NaCdHBr2 (Pmmm)

This crystal was modelled from NaZnHCl2 (Pmmm; itself a randomly generated crystal) by replacing Cl by Br, then replacing Zn by Cd.

PBEsol: plane-wave DFT (VASP), gave the structure
HSE06@PBE: hybrid DFT (GPAW), at the PBEsol geometry
MACE-MPA-0: machine-learned potential, relaxed for itself

Computing times, on virtual CPUs of a shared server
Method | k-points | One run
PBEsol (VASP) | 8×7×4 | not given
r2SCAN+D3(BJ) (VASP) | 8×7×4 | not given
HSE06@PBE (GPAW) | 4×4×2 | 76 s on 2 CPUs
MACE-MPA-0 | n/a | under 1 s on 1 CPU
One run is the wall time to compute the 5-atom cell from scratch, at fixed geometry with those k-points, plus any analysis of its bands, orbitals and charges, which differs between methods.

A machine-learned potential finds that this structure, once disturbed, distorts and gains at least 30 meV per atom. The HSE06@PBE k-mesh misses a band edge, which was reached by a step of 0.18 eV along the PBEsol bands. The formation energy's elemental references include the Br2 molecule. In PBEsol, the valence edge lies off the points of symmetry and was only roughly located, which at times puts the hole mass 10% or more off.

The crystal is orthorhombic (Pmmm). Its primitive cell in extended XYZ format, in Å:
5
Lattice="3.7034 0 0 0 3.8299 0 0 0 7.7749" pbc="T T T"
H 0 1.915 0
Na 0 1.915 3.887
Br 1.852 0 5.622
Br 1.852 0 2.153
Cd 1.852 1.915 0

Na has 8 Br at 3.18 Å; Cd has 4 Br at 2.88 and 2 H at 1.85 Å.

Property | Method and value
Band gap (eV) | PBEsol gives 1.46, HSE06@PBE gives 2.53
Formation energy (eV/atom) | PBEsol gives −0.844, MACE-MPA-0 gives −0.898
Volume per atom (Å³) | PBEsol gives 22.06, MACE-MPA-0 gives 22.97
Harmonic-mean electron mass (m_e) | PBEsol gives 0.373
Harmonic-mean hole mass (m_e) | PBEsol gives 0.79
Highest TO phonon at Γ (cm⁻¹) | PBEsol gives 1583, MACE-MPA-0 gives 1649

In PBEsol the gap is indirect; the valence edge is mainly Br p; the conduction edge is mainly Cd s and Br p.

At 0 K, PBEsol finds it unstable against strain.